Relaxed structures: P-3m1 HfS2(0001) on P63mc AlN(10-10)

8 cells of HfS2(0001) on 6 of AlN(10-10), with [1-100] along [1-210]; the film is strained by +2.7% and −1.3% in the plane and −0.2% along its normal. The learned potential PET-MAD placed the film on the substrate, for up to three pairs of terminations. DFT then relaxed up to 6 Å on each side of the interface, with the rest of the substrate held and the rest of the film rigid, and the same atoms of each slab alone.

The interface (84 Al, 32 Hf, 84 N and 64 S atoms), relaxed in r2SCAN+rVV10:
264
Lattice="6.2031 0 0 0 14.9154 0 0 0 53.76" pbc="T T F"
N 3.1 3.088 6.972
N 6.202 3.088 6.972
N 3.1 8.06 6.972
N 6.202 8.06 6.972
N 3.1 13.032 6.972
N 6.202 13.032 6.972
Al 3.099 4.838 7.168
Al 6.2 4.838 7.168
Al 3.099 9.81 7.168
Al 6.2 9.81 7.168
Al 3.099 14.782 7.168
Al 6.2 14.782 7.168
Al 1.55 2.504 7.738
Al 4.652 2.504 7.738
Al 1.55 7.476 7.738
Al 4.652 7.476 7.738
Al 1.55 12.448 7.738
Al 4.652 12.448 7.738
N 1.548 0.605 7.801
N 4.65 0.605 7.801
N 1.548 5.576 7.801
N 4.65 5.576 7.801
N 1.548 10.548 7.801
N 4.65 10.548 7.801
N 1.55 3.065 9.611
N 4.651 3.065 9.611
Al 1.55 4.949 9.648
Al 4.651 4.949 9.648
N 1.55 8.037 9.611
N 4.651 8.037 9.611
Al 1.55 9.921 9.648
Al 4.651 9.921 9.648
N 1.55 13.008 9.611
N 4.651 13.008 9.611
Al 1.55 14.893 9.648
Al 4.651 14.893 9.648
N 3.1 0.586 10.498
N 6.202 0.586 10.498
Al 3.101 2.49 10.494
Al 6.202 2.49 10.494
N 3.1 5.558 10.498
N 6.202 5.558 10.498
Al 3.101 7.461 10.494
Al 6.202 7.461 10.494
N 3.1 10.53 10.498
N 6.202 10.53 10.498
Al 3.101 12.433 10.494
Al 6.202 12.433 10.494
N 0 3.066 12.292
N 3.102 3.066 12.292
Al 0 4.963 12.292
Al 3.102 4.963 12.292
N 0 8.038 12.292
N 3.102 8.038 12.292
Al 0 9.935 12.292
Al 3.102 9.935 12.292
N 0 13.01 12.292
N 3.102 13.01 12.292
Al 0 14.907 12.292
Al 3.102 14.907 12.292
N 1.551 0.58 13.188
N 4.652 0.58 13.188
Al 1.551 2.478 13.188
Al 4.652 2.478 13.188
N 1.551 5.552 13.188
N 4.652 5.552 13.188
Al 1.551 7.449 13.188
Al 4.652 7.449 13.188
N 1.551 10.524 13.188
N 4.652 10.524 13.188
Al 1.551 12.421 13.188
Al 4.652 12.421 13.188
N 1.551 3.066 14.978
N 4.652 3.066 14.978
Al 1.551 4.963 14.978
Al 4.652 4.963 14.978
N 1.551 8.038 14.978
N 4.652 8.038 14.978
Al 1.551 9.935 14.978
Al 4.652 9.935 14.978
N 1.551 13.01 14.978
N 4.652 13.01 14.978
Al 1.551 14.907 14.978
Al 4.652 14.907 14.978
N 0 0.58 15.874
N 3.102 0.58 15.874
Al 0 2.478 15.874
Al 3.102 2.478 15.874
N 0 5.552 15.874
N 3.102 5.552 15.874
Al 0 7.449 15.874
Al 3.102 7.449 15.874
N 0 10.524 15.874
N 3.102 10.524 15.874
Al 0 12.421 15.874
Al 3.102 12.421 15.874
N 0 3.066 17.665
N 3.102 3.066 17.665
Al 0 4.963 17.665
Al 3.102 4.963 17.665
N 0 8.038 17.665
N 3.102 8.038 17.665
Al 0 9.935 17.665
Al 3.102 9.935 17.665
N 0 13.01 17.665
N 3.102 13.01 17.665
Al 0 14.907 17.665
Al 3.102 14.907 17.665
N 1.551 0.58 18.56
N 4.652 0.58 18.56
Al 1.551 2.478 18.56
Al 4.652 2.478 18.56
N 1.551 5.552 18.56
N 4.652 5.552 18.56
Al 1.551 7.449 18.56
Al 4.652 7.449 18.56
N 1.551 10.524 18.56
N 4.652 10.524 18.56
Al 1.551 12.421 18.56
Al 4.652 12.421 18.56
Al 1.549 0.001 20.356
N 1.55 3.067 20.362
N 4.651 3.076 20.354
Al 1.55 4.971 20.353
Al 4.651 4.979 20.361
N 1.55 8.045 20.363
N 4.651 8.037 20.363
Al 1.55 9.944 20.36
Al 4.652 9.94 20.355
N 1.55 13.014 20.355
N 4.651 13.012 20.365
Al 4.651 14.913 20.356
N 3.1 0.583 21.227
N 6.202 0.582 21.227
Al 3.111 2.469 21.226
Al 6.191 2.469 21.225
N 0.006 5.556 21.229
N 3.094 5.555 21.23
Al 0.003 7.442 21.24
Al 3.097 7.441 21.241
N 3.106 10.524 21.232
N 6.197 10.524 21.232
Al 0.007 12.41 21.231
Al 3.092 12.411 21.231
Al 3.114 0.024 23.072
Al 6.183 0.023 23.072
N 3.101 3.101 23.06
N 6.199 3.101 23.059
Al 0.011 4.996 23.07
Al 3.084 4.996 23.072
N 3.114 8.068 23.08
N 6.187 8.069 23.079
Al 0.003 9.964 23.077
Al 3.093 9.964 23.076
N 0.016 13.043 23.065
N 3.081 13.045 23.064
Al 1.548 2.372 23.662
Al 4.651 7.31 23.748
Al 4.649 12.377 23.712
N 1.546 0.609 23.811
N 4.648 0.636 23.828
Al 4.651 2.423 23.847
N 4.649 5.54 23.8
N 1.547 5.638 23.845
Al 1.549 7.436 23.847
N 1.549 10.531 23.825
N 4.649 10.599 23.834
Al 1.55 12.31 23.826
S 1.591 8.402 26.338
S 4.703 2.898 26.354
S 1.608 4.764 26.433
S 4.686 6.681 26.435
S 4.726 10.356 26.425
S 1.59 12.31 26.383
S 4.688 14.049 26.423
S 1.608 1.036 26.472
Hf 5.759 4.796 27.837
Hf 2.654 10.343 27.771
Hf 5.747 0.992 27.861
Hf 2.568 2.907 27.863
Hf 2.619 6.576 27.9
Hf 5.688 8.531 27.867
Hf 5.681 12.192 27.881
Hf 2.634 14.144 27.906
S 0.597 10.352 29.247
S 3.67 1.071 29.293
S 0.481 2.905 29.261
S 3.674 4.735 29.274
S 0.518 6.651 29.28
S 3.587 8.507 29.256
S 3.584 12.195 29.257
S 0.52 14.057 29.292
S 1.516 1.032 32.266
S 4.617 2.896 32.266
S 1.516 4.761 32.266
S 4.617 6.625 32.266
S 1.516 8.489 32.266
S 4.617 10.354 32.266
S 1.516 12.218 32.266
S 4.617 14.083 32.266
Hf 5.638 1.033 33.69
Hf 2.536 2.897 33.69
Hf 5.638 4.762 33.69
Hf 2.536 6.626 33.69
Hf 5.638 8.491 33.69
Hf 2.536 10.355 33.69
Hf 5.638 12.219 33.69
Hf 2.536 14.084 33.69
S 3.552 1.033 35.115
S 0.45 2.897 35.115
S 3.552 4.762 35.115
S 0.45 6.626 35.115
S 3.552 8.49 35.115
S 0.45 10.355 35.115
S 3.552 12.219 35.115
S 0.45 14.084 35.115
S 1.516 1.032 38.141
S 4.617 2.896 38.141
S 1.516 4.761 38.141
S 4.617 6.625 38.141
S 1.516 8.489 38.141
S 4.617 10.354 38.141
S 1.516 12.218 38.141
S 4.617 14.083 38.141
Hf 5.638 1.033 39.565
Hf 2.536 2.897 39.565
Hf 5.638 4.762 39.565
Hf 2.536 6.626 39.565
Hf 5.638 8.491 39.565
Hf 2.536 10.355 39.565
Hf 5.638 12.219 39.565
Hf 2.536 14.084 39.565
S 3.552 1.033 40.99
S 0.45 2.897 40.99
S 3.552 4.762 40.99
S 0.45 6.626 40.99
S 3.552 8.49 40.99
S 0.45 10.355 40.99
S 3.552 12.219 40.99
S 0.45 14.084 40.99
S 1.456 1.028 43.996
S 4.558 2.893 43.996
S 1.456 4.757 43.996
S 4.558 6.621 43.996
S 1.456 8.486 43.996
S 4.558 10.35 43.996
S 1.456 12.215 43.996
S 4.558 14.079 43.996
Hf 5.574 1.023 45.419
Hf 2.472 2.888 45.419
Hf 5.574 4.752 45.419
Hf 2.472 6.617 45.419
Hf 5.574 8.481 45.419
Hf 2.472 10.345 45.419
Hf 5.574 12.21 45.419
Hf 2.472 14.074 45.419
S 3.487 1.03 46.844
S 0.385 2.894 46.844
S 3.487 4.758 46.844
S 0.385 6.623 46.844
S 3.487 8.487 46.844
S 0.385 10.352 46.844
S 3.487 12.216 46.844
S 0.385 14.08 46.844

The strained slab of P-3m1 HfS2(0001) alone (32 Hf and 64 S atoms), relaxed in r2SCAN+rVV10:
96
Lattice="6.2031 0 0 0 14.9154 0 0 0 33.6" pbc="T T F"
S 1.585 1.032 6.59
S 4.686 2.896 6.59
S 1.585 4.761 6.59
S 4.686 6.625 6.59
S 1.585 8.489 6.59
S 4.687 10.354 6.589
S 1.584 12.218 6.59
S 4.686 14.082 6.59
Hf 5.702 1.03 8.013
Hf 2.6 2.896 8.016
Hf 5.702 4.758 8.012
Hf 2.6 6.625 8.015
Hf 5.702 8.487 8.016
Hf 2.6 10.353 8.011
Hf 5.702 12.216 8.015
Hf 2.6 14.082 8.015
S 3.615 1.033 9.436
S 0.513 2.897 9.436
S 3.616 4.762 9.436
S 0.514 6.626 9.436
S 3.615 8.491 9.436
S 0.514 10.355 9.436
S 3.616 12.219 9.436
S 0.514 14.084 9.436
S 1.501 1.026 12.432
S 4.603 2.89 12.432
S 1.501 4.754 12.432
S 4.603 6.619 12.432
S 1.501 8.483 12.432
S 4.603 10.348 12.432
S 1.501 12.212 12.432
S 4.603 14.077 12.432
Hf 5.623 1.027 13.857
Hf 2.522 2.891 13.857
Hf 5.623 4.755 13.857
Hf 2.522 6.62 13.857
Hf 5.623 8.484 13.857
Hf 2.522 10.349 13.857
Hf 5.623 12.213 13.857
Hf 2.522 14.078 13.857
S 3.537 1.026 15.282
S 0.436 2.891 15.282
S 3.537 4.755 15.282
S 0.436 6.62 15.282
S 3.537 8.484 15.282
S 0.436 10.348 15.282
S 3.537 12.213 15.282
S 0.436 14.077 15.282
S 1.501 1.026 18.308
S 4.603 2.89 18.308
S 1.501 4.754 18.308
S 4.603 6.619 18.308
S 1.501 8.483 18.308
S 4.603 10.348 18.308
S 1.501 12.212 18.308
S 4.603 14.077 18.308
Hf 5.623 1.027 19.732
Hf 2.522 2.891 19.732
Hf 5.623 4.755 19.732
Hf 2.522 6.62 19.732
Hf 5.623 8.484 19.732
Hf 2.522 10.349 19.732
Hf 5.623 12.213 19.732
Hf 2.522 14.078 19.732
S 3.537 1.026 21.157
S 0.436 2.891 21.157
S 3.537 4.755 21.157
S 0.436 6.62 21.157
S 3.537 8.484 21.157
S 0.436 10.348 21.157
S 3.537 12.213 21.157
S 0.436 14.077 21.157
S 1.442 1.022 24.163
S 4.543 2.886 24.163
S 1.442 4.751 24.163
S 4.543 6.615 24.163
S 1.442 8.479 24.163
S 4.543 10.344 24.163
S 1.442 12.208 24.163
S 4.543 14.073 24.163
Hf 5.559 1.017 25.586
Hf 2.458 2.881 25.586
Hf 5.559 4.746 25.586
Hf 2.458 6.61 25.586
Hf 5.559 8.475 25.586
Hf 2.458 10.339 25.586
Hf 5.559 12.204 25.586
Hf 2.458 14.068 25.586
S 3.472 1.023 27.011
S 0.371 2.888 27.011
S 3.472 4.752 27.011
S 0.371 6.616 27.011
S 3.472 8.481 27.011
S 0.371 10.345 27.011
S 3.472 12.21 27.011
S 0.371 14.074 27.011
